Relaxed structures from a DFT study of interstitial O at the coincidence interface of tetragonal WSi2(110) with Si-terminated 3C-SiC(111)

They can include metastable forms and reference structures, such as a clean host or a free molecule. Learned potentials proposed many of the starting structures, and made any amorphous part.

A slab (C36OSi84W24, net moment 6.6 μB), relaxed in r2SCAN with the first 30 atoms held:
145
Lattice="9.0288 0 0 4.4595 7.8506 0 0 0 34.72" pbc="T T F"
Si 7.448 2.585 14.011
Si 13.433 7.814 14.011
Si 4.469 2.589 14.061
Si 10.497 2.604 14.068
Si 5.922 5.197 14.061
Si 11.966 5.221 14.061
Si 8.931 5.202 14.188
Si 7.412 7.81 14.188
Si 10.431 7.822 14.177
C 8.975 1.719 14.557
C 4.418 4.321 14.622
C 2.96 1.752 14.811
C 5.986 1.759 14.758
C 7.391 4.272 14.752
C 10.493 4.323 14.811
C 5.844 6.931 14.752
C 8.92 6.942 14.765
C 11.994 6.95 14.758
Si 8.912 1.682 16.43
Si 4.374 4.296 16.503
Si 4.36 1.635 16.777
W 6.633 2.964 16.818
Si 11.082 5.598 16.777
W 4.332 6.918 16.818
Si 2.108 0.339 16.876
Si 6.671 0.378 16.922
W 2.113 2.98 16.853
Si 8.843 4.28 16.876
Si 6.616 5.601 16.881
W 8.863 6.908 16.993
O 1.619 2.565 4.835
Si 10.498 2.603 6.381
Si 8.993 0 6.535
Si 7.507 2.605 6.492
Si 5.974 5.223 6.467
Si 8.975 5.203 6.511
Si 11.924 5.214 6.479
Si 7.446 7.832 6.518
Si 10.439 7.803 6.483
Si 4.434 2.587 6.803
C 5.973 1.719 7.082
C 9.001 1.738 7.133
C 4.442 4.35 7.062
C 7.457 4.342 7.13
C 10.466 4.322 7.147
C 8.944 6.95 7.146
C 5.934 6.958 7.116
C 11.951 6.954 7.127
C 2.943 1.71 7.173
Si 5.963 1.712 9.044
Si 8.98 1.728 9.017
Si 4.438 4.341 9.022
Si 7.461 4.342 9.028
Si 10.461 4.34 9.023
Si 8.942 6.949 9.042
Si 11.937 6.949 9.022
Si 5.938 6.955 9.026
Si 2.955 1.71 9.069
C 7.472 0.843 9.642
C 5.945 3.466 9.638
C 4.426 6.076 9.634
C 1.451 0.842 9.668
C 4.467 0.835 9.692
C 2.946 3.466 9.658
C 8.963 3.467 9.665
C 7.441 6.082 9.68
C 10.443 6.079 9.685
Si 7.462 0.84 11.54
Si 2.946 3.467 11.547
Si 5.946 3.461 11.535
Si 4.424 6.074 11.532
Si 1.456 0.846 11.561
Si 4.462 0.827 11.597
Si 8.963 3.465 11.555
Si 7.443 6.082 11.59
Si 10.431 6.082 11.588
C 7.45 2.586 12.135
C 13.434 7.815 12.133
C 4.448 2.577 12.176
C 10.483 2.596 12.174
C 5.932 5.203 12.17
C 8.94 5.188 12.247
C 11.946 5.21 12.176
C 7.404 7.825 12.248
C 10.439 7.824 12.242
Si 10.027 2.329 19.028
Si 3.221 3.623 19.024
W 3.253 1.011 19.135
W 7.769 1.014 19.143
Si 5.502 2.341 19.058
Si 7.74 3.603 19.08
W 5.478 4.936 19.119
W 9.995 4.941 19.135
Si 7.726 6.245 19.143
Si 12.262 6.239 19.058
Si 5.436 7.562 19.08
Si 9.984 7.559 19.142
Si 2.134 0.363 21.36
Si 6.658 0.366 21.359
Si 4.37 1.664 21.363
Si 8.889 1.665 21.369
W 2.111 2.974 21.376
W 6.622 2.975 21.38
Si 4.361 4.284 21.355
Si 8.88 4.285 21.36
Si 6.589 5.581 21.36
Si 11.116 5.586 21.362
W 4.34 6.897 21.38
W 8.854 6.899 21.399
W 3.252 1.011 23.637
W 7.769 1.011 23.638
Si 5.504 2.321 23.639
Si 10.021 2.322 23.639
Si 3.23 3.624 23.636
Si 7.745 3.625 23.638
W 5.48 4.934 23.638
W 9.997 4.935 23.637
Si 7.73 6.244 23.645
Si 12.248 6.245 23.639
Si 5.461 7.55 23.638
Si 9.978 7.552 23.646
Si 2.136 0.359 25.93
Si 6.652 0.36 25.932
Si 4.369 1.659 25.93
Si 8.885 1.66 25.93
W 2.111 2.972 25.886
W 6.625 2.972 25.886
Si 4.365 4.284 25.93
Si 8.88 4.285 25.93
Si 6.598 5.584 25.931
Si 11.114 5.584 25.93
W 4.34 6.897 25.886
W 8.854 6.897 25.886
W 3.253 1.009 28.063
W 7.768 1.009 28.064
W 5.482 4.934 28.064
W 9.997 4.934 28.063
Si 5.538 2.339 28.22
Si 10.052 2.339 28.22
Si 3.198 3.604 28.22
Si 7.712 3.604 28.22
Si 7.768 6.264 28.22
Si 12.282 6.264 28.22
Si 5.427 7.53 28.22
Si 9.942 7.53 28.221

A slab (C36OSi84W24, net moment 8.7 μB), relaxed in r2SCAN with the first 30 atoms held:
145
Lattice="9.0288 0 0 4.4595 7.8506 0 0 0 34.72" pbc="T T F"
Si 7.448 2.585 14.011
Si 13.433 7.814 14.011
Si 4.469 2.589 14.061
Si 10.497 2.604 14.068
Si 5.922 5.197 14.061
Si 11.966 5.221 14.061
Si 8.931 5.202 14.188
Si 7.412 7.81 14.188
Si 10.431 7.822 14.177
C 8.975 1.719 14.557
C 4.418 4.321 14.622
C 2.96 1.752 14.811
C 5.986 1.759 14.758
C 7.391 4.272 14.752
C 10.493 4.323 14.811
C 5.844 6.931 14.752
C 8.92 6.942 14.765
C 11.994 6.95 14.758
Si 8.912 1.682 16.43
Si 4.374 4.296 16.503
Si 4.36 1.635 16.777
W 6.633 2.964 16.818
Si 11.082 5.598 16.777
W 4.332 6.918 16.818
Si 2.108 0.339 16.876
Si 6.671 0.378 16.922
W 2.113 2.98 16.853
Si 8.843 4.28 16.876
Si 6.616 5.601 16.881
W 8.863 6.908 16.993
Si 4.46 2.591 6.5
Si 7.47 2.596 6.519
Si 10.482 2.596 6.517
Si 5.953 5.215 6.506
Si 8.958 5.214 6.513
Si 11.963 5.213 6.5
Si 7.436 7.828 6.513
Si 10.44 7.827 6.509
Si 13.454 7.827 6.519
C 2.962 1.72 7.138
C 5.965 1.719 7.133
C 8.979 1.721 7.138
C 4.445 4.337 7.112
C 7.456 4.34 7.141
C 10.465 4.34 7.138
C 5.935 6.954 7.141
C 8.941 6.954 7.144
C 11.948 6.952 7.133
Si 2.961 1.718 9.036
Si 5.96 1.715 9.031
Si 8.976 1.719 9.037
Si 4.443 4.336 9.01
Si 7.455 4.34 9.039
Si 10.463 4.341 9.036
Si 11.943 6.949 9.031
Si 5.934 6.952 9.039
Si 8.938 6.952 9.043
C 5.944 3.463 9.648
C 4.426 6.072 9.648
C 1.459 0.846 9.666
C 4.463 0.838 9.685
C 7.467 0.841 9.654
C 2.947 3.465 9.653
C 8.964 3.465 9.666
C 7.441 6.081 9.689
C 10.44 6.081 9.685
Si 7.463 0.839 11.543
Si 2.946 3.465 11.542
Si 5.946 3.46 11.534
Si 4.424 6.075 11.534
Si 1.458 0.847 11.559
Si 4.459 0.829 11.589
Si 8.964 3.464 11.559
Si 7.442 6.081 11.593
Si 10.431 6.082 11.589
C 7.451 2.586 12.139
C 13.436 7.815 12.139
C 4.448 2.577 12.179
C 10.484 2.597 12.177
C 5.932 5.203 12.176
C 11.945 5.209 12.179
C 10.436 7.824 12.243
C 8.94 5.188 12.251
C 7.405 7.826 12.251
Si 10.026 2.332 19.027
Si 3.22 3.626 19.024
W 3.252 1.014 19.135
W 7.768 1.018 19.144
Si 5.501 2.344 19.058
Si 7.739 3.606 19.08
W 5.477 4.939 19.118
W 9.995 4.944 19.135
Si 7.726 6.248 19.143
Si 12.261 6.243 19.059
Si 5.435 7.565 19.08
Si 9.983 7.562 19.142
Si 2.131 0.368 21.361
Si 6.657 0.372 21.36
Si 4.367 1.669 21.36
Si 8.887 1.67 21.37
W 2.108 2.98 21.376
W 6.621 2.981 21.382
Si 4.359 4.291 21.353
Si 8.88 4.291 21.358
Si 6.587 5.587 21.358
Si 11.115 5.593 21.364
W 4.338 6.903 21.38
W 8.853 6.905 21.399
W 3.247 1.015 23.638
W 7.77 1.014 23.643
Si 5.497 2.328 23.633
Si 10.017 2.329 23.642
Si 3.228 3.632 23.631
Si 7.746 3.636 23.632
W 5.475 4.947 23.634
W 9.999 4.944 23.638
Si 7.729 6.251 23.641
Si 12.251 6.256 23.647
Si 5.454 7.556 23.646
Si 9.977 7.561 23.648
Si 2.123 0.369 25.927
Si 6.639 0.381 25.938
Si 4.361 1.666 25.93
Si 8.877 1.683 25.936
W 2.107 2.978 25.884
W 6.616 2.992 25.855
Si 4.354 4.291 25.915
Si 8.883 4.297 25.93
Si 6.601 5.599 25.916
Si 11.116 5.602 25.927
W 4.33 6.92 25.938
W 8.854 6.906 25.884
W 5.535 4.848 28.032
W 3.214 0.982 28.07
W 7.741 1.06 28.084
W 10.044 4.957 28.07
Si 5.535 2.301 28.17
Si 10.035 2.373 28.209
Si 3.217 3.557 28.227
Si 7.751 3.591 28.17
Si 7.803 6.226 28.227
Si 9.925 7.564 28.21
Si 12.355 6.104 28.33
Si 5.535 7.39 28.329
O 13.033 7.48 29.35

A slab (C36OSi84W24, net moment 1.1 μB), relaxed in r2SCAN with the first 30 atoms held:
145
Lattice="9.0288 0 0 4.4595 7.8506 0 0 0 34.72" pbc="T T F"
Si 7.448 2.585 14.011
Si 13.433 7.814 14.011
Si 4.469 2.589 14.061
Si 10.497 2.604 14.068
Si 5.922 5.197 14.061
Si 11.966 5.221 14.061
Si 8.931 5.202 14.188
Si 7.412 7.81 14.188
Si 10.431 7.822 14.177
C 8.975 1.719 14.557
C 4.418 4.321 14.622
C 2.96 1.752 14.811
C 5.986 1.759 14.758
C 7.391 4.272 14.752
C 10.493 4.323 14.811
C 5.844 6.931 14.752
C 8.92 6.942 14.765
C 11.994 6.95 14.758
Si 8.912 1.682 16.43
Si 4.374 4.296 16.503
Si 4.36 1.635 16.777
W 6.633 2.964 16.818
Si 11.082 5.598 16.777
W 4.332 6.918 16.818
Si 2.108 0.339 16.876
Si 6.671 0.378 16.922
W 2.113 2.98 16.853
Si 8.843 4.28 16.876
Si 6.616 5.601 16.881
W 8.863 6.908 16.993
O 8.018 1.161 5.305
Si 5.926 5.199 6.394
Si 8.844 0.184 6.518
Si 7.576 2.363 6.518
Si 4.482 2.588 6.499
Si 8.975 5.2 6.46
Si 11.971 5.233 6.499
Si 7.432 7.85 6.46
Si 10.399 7.803 6.521
Si 10.491 2.601 6.633
C 7.46 4.24 6.943
C 5.85 7.007 6.943
C 5.975 1.694 7.137
C 4.45 4.34 7.096
C 8.895 6.927 7.131
C 11.932 6.973 7.137
C 2.988 1.718 7.153
C 10.477 4.364 7.153
C 9.055 1.765 7.395
Si 5.964 1.704 9.036
Si 4.444 4.336 8.992
Si 7.455 4.304 8.957
Si 8.925 6.945 9.023
Si 5.903 6.97 8.957
Si 11.935 6.958 9.035
Si 2.97 1.713 9.05
Si 10.463 4.35 9.05
Si 9.002 1.734 9.182
C 5.947 3.459 9.622
C 4.423 6.077 9.622
C 7.411 6.063 9.599
C 1.485 0.826 9.702
C 4.468 0.826 9.685
C 7.465 0.84 9.693
C 2.95 3.467 9.654
C 8.959 3.498 9.702
C 10.432 6.091 9.685
Si 2.947 3.465 11.542
Si 5.948 3.46 11.521
Si 4.425 6.077 11.521
Si 1.471 0.833 11.577
Si 4.462 0.824 11.59
Si 7.458 0.836 11.565
Si 8.958 3.482 11.577
Si 7.43 6.074 11.558
Si 10.428 6.087 11.59
C 7.449 2.589 12.143
C 13.438 7.812 12.143
C 4.45 2.575 12.172
C 10.483 2.596 12.176
C 5.929 5.201 12.164
C 8.932 5.2 12.249
C 11.944 5.211 12.172
C 7.412 7.812 12.249
C 10.434 7.823 12.255
Si 10.027 2.33 19.028
Si 3.221 3.623 19.024
W 3.254 1.012 19.135
W 7.769 1.015 19.143
Si 5.502 2.341 19.058
Si 7.74 3.603 19.08
W 5.478 4.937 19.119
W 9.995 4.941 19.135
Si 7.726 6.245 19.144
Si 12.262 6.24 19.058
Si 5.436 7.562 19.08
Si 9.984 7.559 19.142
Si 2.134 0.364 21.36
Si 6.658 0.367 21.359
Si 4.37 1.665 21.363
Si 8.889 1.666 21.369
W 2.111 2.976 21.376
W 6.622 2.976 21.38
Si 4.361 4.286 21.355
Si 8.88 4.286 21.36
Si 6.589 5.582 21.36
Si 11.116 5.587 21.363
W 4.34 6.898 21.38
W 8.854 6.9 21.399
W 3.253 1.012 23.637
W 7.769 1.013 23.638
Si 5.504 2.322 23.639
Si 10.021 2.323 23.639
Si 3.23 3.626 23.636
Si 7.745 3.627 23.639
W 5.481 4.936 23.638
W 9.998 4.936 23.637
Si 7.73 6.245 23.646
Si 12.248 6.247 23.639
Si 5.461 7.552 23.639
Si 9.978 7.554 23.646
Si 2.136 0.361 25.93
Si 6.652 0.362 25.933
Si 4.37 1.661 25.93
Si 8.885 1.661 25.931
W 2.111 2.974 25.886
W 6.625 2.973 25.886
Si 4.366 4.286 25.93
Si 8.881 4.286 25.93
Si 6.598 5.585 25.931
Si 11.114 5.586 25.93
W 4.34 6.899 25.886
W 8.855 6.899 25.886
W 3.253 1.011 28.064
W 7.768 1.011 28.064
W 5.482 4.936 28.064
W 9.997 4.936 28.064
Si 5.538 2.341 28.22
Si 10.053 2.341 28.22
Si 3.198 3.606 28.22
Si 7.712 3.606 28.221
Si 7.768 6.266 28.22
Si 12.282 6.266 28.22
Si 5.427 7.531 28.221
Si 9.942 7.531 28.221

A slab (C36OSi84W24, net moment 8.7 μB), relaxed in r2SCAN with the first 30 atoms held:
145
Lattice="9.0288 0 0 4.4595 7.8506 0 0 0 34.72" pbc="T T F"
Si 7.448 2.585 14.011
Si 13.433 7.814 14.011
Si 4.469 2.589 14.061
Si 10.497 2.604 14.068
Si 5.922 5.197 14.061
Si 11.966 5.221 14.061
Si 8.931 5.202 14.188
Si 7.412 7.81 14.188
Si 10.431 7.822 14.177
C 8.975 1.719 14.557
C 4.418 4.321 14.622
C 2.96 1.752 14.811
C 5.986 1.759 14.758
C 7.391 4.272 14.752
C 10.493 4.323 14.811
C 5.844 6.931 14.752
C 8.92 6.942 14.765
C 11.994 6.95 14.758
Si 8.912 1.682 16.43
Si 4.374 4.296 16.503
Si 4.36 1.635 16.777
W 6.633 2.964 16.818
Si 11.082 5.598 16.777
W 4.332 6.918 16.818
Si 2.108 0.339 16.876
Si 6.671 0.378 16.922
W 2.113 2.98 16.853
Si 8.843 4.28 16.876
Si 6.616 5.601 16.881
W 8.863 6.908 16.993
Si 4.46 2.591 6.5
Si 7.47 2.596 6.519
Si 10.482 2.596 6.518
Si 5.953 5.215 6.507
Si 8.958 5.214 6.513
Si 11.963 5.213 6.5
Si 7.436 7.828 6.513
Si 10.44 7.827 6.509
Si 13.454 7.827 6.519
C 2.962 1.72 7.138
C 5.965 1.719 7.133
C 8.979 1.721 7.138
C 4.446 4.337 7.112
C 7.456 4.34 7.141
C 10.465 4.34 7.138
C 5.935 6.954 7.141
C 8.941 6.954 7.145
C 11.948 6.952 7.133
Si 2.961 1.718 9.036
Si 5.96 1.715 9.031
Si 8.976 1.719 9.037
Si 4.443 4.336 9.01
Si 7.455 4.34 9.039
Si 10.463 4.341 9.036
Si 11.943 6.949 9.031
Si 5.934 6.952 9.039
Si 8.938 6.952 9.043
C 5.945 3.463 9.648
C 4.426 6.072 9.648
C 1.459 0.846 9.667
C 4.463 0.838 9.685
C 7.467 0.841 9.655
C 2.947 3.465 9.654
C 8.964 3.465 9.667
C 7.441 6.081 9.689
C 10.44 6.081 9.685
Si 7.463 0.839 11.543
Si 2.946 3.465 11.542
Si 5.946 3.46 11.534
Si 4.424 6.075 11.534
Si 1.458 0.847 11.559
Si 4.459 0.829 11.589
Si 8.964 3.464 11.559
Si 7.442 6.082 11.593
Si 10.431 6.082 11.589
C 7.451 2.586 12.139
C 13.436 7.815 12.139
C 4.448 2.577 12.179
C 10.484 2.597 12.177
C 5.933 5.203 12.176
C 11.945 5.209 12.179
C 10.436 7.824 12.243
C 8.94 5.188 12.251
C 7.405 7.826 12.251
Si 10.027 2.332 19.028
Si 3.221 3.626 19.024
W 3.254 1.014 19.135
W 7.769 1.018 19.144
Si 5.502 2.344 19.058
Si 7.74 3.606 19.079
W 5.478 4.939 19.119
W 9.995 4.944 19.136
Si 7.727 6.248 19.143
Si 12.262 6.242 19.058
Si 5.436 7.565 19.079
Si 9.984 7.561 19.142
Si 2.134 0.369 21.358
Si 6.659 0.372 21.358
Si 4.368 1.669 21.36
Si 8.89 1.672 21.369
W 2.11 2.98 21.377
W 6.623 2.981 21.38
Si 4.359 4.289 21.354
Si 8.882 4.29 21.36
Si 6.589 5.587 21.357
Si 11.114 5.59 21.364
W 4.339 6.902 21.379
W 8.854 6.904 21.402
W 3.251 1.018 23.641
W 7.774 1.019 23.639
Si 5.503 2.327 23.626
Si 10.025 2.332 23.641
Si 3.223 3.626 23.643
Si 7.749 3.636 23.638
W 5.477 4.944 23.634
W 9.999 4.939 23.648
Si 7.732 6.251 23.645
Si 12.246 6.255 23.634
Si 5.461 7.56 23.631
Si 9.977 7.558 23.645
Si 2.128 0.377 25.934
Si 6.655 0.378 25.917
Si 4.369 1.662 25.917
Si 8.891 1.681 25.936
W 2.103 2.998 25.927
W 6.619 2.984 25.857
Si 4.364 4.299 25.892
Si 6.591 5.6 25.917
Si 11.113 5.6 25.934
W 4.34 6.911 25.88
W 8.858 6.894 25.898
Si 8.889 4.291 25.958
W 5.449 4.927 28.041
W 3.267 0.981 28.066
W 7.782 1.052 28.052
Si 3.388 3.48 28.124
Si 5.543 2.297 28.208
Si 7.606 3.604 28.163
W 9.996 4.947 28.173
Si 7.757 6.26 28.213
Si 12.242 6.336 28.152
Si 5.432 7.497 28.248
Si 9.96 7.522 28.228
Si 10.083 2.141 28.483
O 10.045 3.521 29.498

A slab (C36OSi84W24, net moment 8.7 μB), relaxed in r2SCAN with the first 30 atoms held:
145
Lattice="9.0288 0 0 4.4595 7.8506 0 0 0 34.72" pbc="T T F"
Si 7.448 2.585 14.011
Si 13.433 7.814 14.011
Si 4.469 2.589 14.061
Si 10.497 2.604 14.068
Si 5.922 5.197 14.061
Si 11.966 5.221 14.061
Si 8.931 5.202 14.188
Si 7.412 7.81 14.188
Si 10.431 7.822 14.177
C 8.975 1.719 14.557
C 4.418 4.321 14.622
C 2.96 1.752 14.811
C 5.986 1.759 14.758
C 7.391 4.272 14.752
C 10.493 4.323 14.811
C 5.844 6.931 14.752
C 8.92 6.942 14.765
C 11.994 6.95 14.758
Si 8.912 1.682 16.43
Si 4.374 4.296 16.503
Si 4.36 1.635 16.777
W 6.633 2.964 16.818
Si 11.082 5.598 16.777
W 4.332 6.918 16.818
Si 2.108 0.339 16.876
Si 6.671 0.378 16.922
W 2.113 2.98 16.853
Si 8.843 4.28 16.876
Si 6.616 5.601 16.881
W 8.863 6.908 16.993
Si 4.46 2.591 6.5
Si 7.47 2.596 6.519
Si 10.482 2.596 6.517
Si 5.953 5.215 6.507
Si 8.957 5.214 6.513
Si 11.963 5.213 6.5
Si 7.436 7.828 6.513
Si 10.44 7.827 6.509
Si 13.454 7.827 6.519
C 2.962 1.72 7.138
C 5.965 1.719 7.133
C 8.979 1.721 7.138
C 4.445 4.337 7.112
C 7.456 4.34 7.141
C 10.465 4.34 7.138
C 5.935 6.954 7.141
C 8.941 6.954 7.144
C 11.948 6.952 7.133
Si 2.961 1.717 9.036
Si 5.96 1.715 9.031
Si 8.976 1.719 9.037
Si 4.443 4.336 9.01
Si 7.455 4.34 9.039
Si 10.463 4.34 9.036
Si 11.943 6.949 9.031
Si 5.934 6.952 9.039
Si 8.938 6.952 9.043
C 5.944 3.463 9.648
C 4.426 6.072 9.648
C 1.459 0.846 9.666
C 4.463 0.838 9.685
C 7.467 0.841 9.654
C 2.947 3.465 9.653
C 8.964 3.465 9.666
C 7.441 6.081 9.689
C 10.44 6.08 9.685
Si 7.463 0.839 11.543
Si 2.946 3.465 11.542
Si 5.946 3.46 11.534
Si 4.424 6.075 11.534
Si 1.458 0.847 11.559
Si 4.459 0.829 11.589
Si 8.964 3.464 11.559
Si 7.442 6.081 11.593
Si 10.431 6.082 11.589
C 7.451 2.586 12.139
C 13.436 7.815 12.139
C 4.448 2.577 12.179
C 10.484 2.597 12.177
C 5.932 5.203 12.176
C 11.945 5.209 12.179
C 10.436 7.824 12.243
C 8.94 5.187 12.251
C 7.405 7.826 12.251
Si 10.026 2.332 19.028
Si 3.22 3.625 19.025
W 3.252 1.014 19.135
W 7.769 1.017 19.144
Si 5.501 2.343 19.058
Si 7.74 3.605 19.079
W 5.477 4.939 19.118
W 9.995 4.943 19.136
Si 7.725 6.247 19.143
Si 12.261 6.241 19.059
Si 5.435 7.564 19.08
Si 9.983 7.561 19.141
Si 2.129 0.366 21.359
Si 6.658 0.371 21.359
Si 4.366 1.669 21.36
Si 8.889 1.67 21.368
W 2.108 2.98 21.379
W 6.621 2.981 21.38
Si 4.359 4.288 21.356
Si 8.879 4.289 21.36
Si 6.586 5.585 21.36
Si 11.115 5.59 21.364
W 4.338 6.9 21.383
W 8.852 6.903 21.397
W 3.247 1.016 23.632
W 7.769 1.018 23.637
Si 5.503 2.326 23.626
Si 10.018 2.329 23.646
Si 3.225 3.628 23.649
Si 7.745 3.633 23.638
W 5.476 4.944 23.641
W 9.998 4.938 23.639
Si 7.725 6.25 23.636
Si 12.249 6.255 23.648
Si 5.454 7.56 23.648
Si 9.976 7.556 23.634
Si 2.128 0.373 25.945
Si 6.63 0.359 25.897
Si 4.375 1.671 25.89
W 2.108 2.971 25.902
W 6.618 2.982 25.874
Si 4.37 4.303 25.928
Si 8.878 4.285 25.935
Si 6.601 5.606 25.927
Si 11.117 5.588 25.936
W 4.334 6.921 25.92
W 8.854 6.892 25.862
Si 8.875 1.675 25.951
W 3.334 1.009 28.028
W 7.68 1.07 28.069
W 10.024 4.885 28.072
W 5.489 4.993 28.069
Si 5.53 2.369 28.196
Si 3.295 3.66 28.198
Si 7.693 3.651 28.21
Si 7.835 6.241 28.232
Si 12.272 6.261 28.23
Si 9.987 7.537 28.157
Si 5.638 7.491 28.337
Si 10.306 2.378 28.502
O 9.355 0.97 29.228

A slab (C36OSi84W24, net moment 8.7 μB), relaxed in r2SCAN with the first 30 atoms held:
145
Lattice="9.0288 0 0 4.4595 7.8506 0 0 0 34.72" pbc="T T F"
Si 7.448 2.585 14.011
Si 13.433 7.814 14.011
Si 4.469 2.589 14.061
Si 10.497 2.604 14.068
Si 5.922 5.197 14.061
Si 11.966 5.221 14.061
Si 8.931 5.202 14.188
Si 7.412 7.81 14.188
Si 10.431 7.822 14.177
C 8.975 1.719 14.557
C 4.418 4.321 14.622
C 2.96 1.752 14.811
C 5.986 1.759 14.758
C 7.391 4.272 14.752
C 10.493 4.323 14.811
C 5.844 6.931 14.752
C 8.92 6.942 14.765
C 11.994 6.95 14.758
Si 8.912 1.682 16.43
Si 4.374 4.296 16.503
Si 4.36 1.635 16.777
W 6.633 2.964 16.818
Si 11.082 5.598 16.777
W 4.332 6.918 16.818
Si 2.108 0.339 16.876
Si 6.671 0.378 16.922
W 2.113 2.98 16.853
Si 8.843 4.28 16.876
Si 6.616 5.601 16.881
W 8.863 6.908 16.993
Si 4.46 2.59 6.5
Si 7.47 2.596 6.519
Si 10.482 2.595 6.517
Si 5.953 5.214 6.506
Si 8.958 5.213 6.513
Si 11.963 5.212 6.5
Si 7.436 7.827 6.513
Si 10.441 7.826 6.509
Si 13.454 7.827 6.519
C 2.962 1.719 7.138
C 5.965 1.718 7.133
C 8.979 1.72 7.138
C 4.446 4.337 7.112
C 7.456 4.34 7.141
C 10.466 4.34 7.138
C 5.935 6.953 7.141
C 8.941 6.954 7.144
C 11.948 6.952 7.133
Si 2.961 1.717 9.036
Si 5.96 1.715 9.031
Si 8.976 1.719 9.037
Si 4.443 4.335 9.01
Si 7.455 4.34 9.039
Si 10.463 4.34 9.036
Si 11.943 6.949 9.031
Si 5.934 6.952 9.039
Si 8.938 6.952 9.043
C 5.945 3.463 9.648
C 4.426 6.072 9.648
C 1.459 0.846 9.666
C 4.463 0.838 9.685
C 7.467 0.841 9.654
C 2.947 3.465 9.654
C 8.964 3.465 9.666
C 7.442 6.081 9.689
C 10.441 6.08 9.685
Si 7.463 0.839 11.543
Si 2.946 3.465 11.542
Si 5.946 3.46 11.534
Si 4.424 6.075 11.534
Si 1.458 0.846 11.559
Si 4.459 0.829 11.589
Si 8.964 3.464 11.559
Si 7.442 6.081 11.593
Si 10.431 6.082 11.589
C 7.451 2.586 12.139
C 13.436 7.815 12.139
C 4.448 2.577 12.179
C 10.484 2.597 12.177
C 5.933 5.203 12.176
C 11.945 5.208 12.179
C 10.436 7.824 12.243
C 8.94 5.187 12.251
C 7.405 7.825 12.251
Si 10.026 2.333 19.028
Si 3.22 3.627 19.024
W 3.253 1.016 19.134
W 7.769 1.02 19.143
Si 5.502 2.345 19.058
Si 7.74 3.607 19.079
W 5.477 4.941 19.117
W 9.995 4.945 19.134
Si 7.726 6.25 19.144
Si 12.261 6.244 19.058
Si 5.435 7.567 19.079
Si 9.984 7.564 19.142
Si 2.132 0.372 21.358
Si 6.659 0.376 21.365
Si 4.368 1.673 21.358
Si 8.887 1.673 21.371
W 2.108 2.982 21.378
W 6.62 2.984 21.375
Si 4.358 4.292 21.356
Si 8.879 4.292 21.358
Si 6.587 5.589 21.359
Si 11.115 5.594 21.359
W 4.339 6.904 21.375
W 8.853 6.908 21.398
W 3.25 1.022 23.635
W 7.769 1.024 23.638
Si 5.504 2.333 23.63
Si 10.017 2.332 23.647
Si 7.744 3.634 23.636
W 5.478 4.946 23.633
W 9.995 4.947 23.635
Si 7.73 6.256 23.635
Si 12.248 6.258 23.63
Si 5.456 7.564 23.636
Si 3.222 3.632 23.652
Si 9.979 7.566 23.65
Si 2.133 0.392 25.909
Si 6.657 0.378 25.924
Si 4.369 1.673 25.923
W 2.116 2.99 25.899
W 6.627 2.972 25.877
Si 4.365 4.299 25.909
Si 8.894 4.288 25.909
Si 6.601 5.601 25.908
Si 11.112 5.6 25.923
W 4.328 6.922 25.877
W 8.856 6.913 25.885
Si 8.886 1.675 26.009
W 5.479 4.948 28.036
W 3.246 1.024 28.062
Si 7.696 3.773 28.116
W 9.993 4.945 28.063
Si 5.552 7.456 28.116
W 7.835 1.064 28.228
Si 5.54 2.35 28.196
Si 3.236 3.643 28.218
Si 7.788 6.292 28.238
Si 12.279 6.284 28.196
Si 9.994 7.576 28.194
Si 10.212 2.448 28.671
O 9.004 1.745 29.64
